Relaxed crystal structures

Ba4Cd3Sn (R-3m), relaxed in r2SCAN:
{"group": "R-3m", "cell": {"a": 5.993, "c": 29.547}, "sites": [["Ba", "6c", 0, 0, 0.1265], ["Ba", "6c", 0, 0, 0.3767], ["Cd", "3a", 0, 0, 0], ["Cd", "6c", 0, 0, 0.2539], ["Sn", "3b", 0, 0, 0.5]]}

BaCd (Pm-3m), relaxed in revTPSS:
{"group": "Pm-3m", "cell": {"a": 4.187}, "sites": [["Ba", "1a", 0, 0, 0], ["Cd", "1b", 0.5, 0.5, 0.5]]}

Zr2B (R-3m), relaxed in r2SCAN:
{"group": "R-3m", "cell": {"a": 3.457, "c": 16.345}, "sites": [["B", "3a", 0, 0, 0], ["Zr", "6c", 0, 0, 0.2533]]}
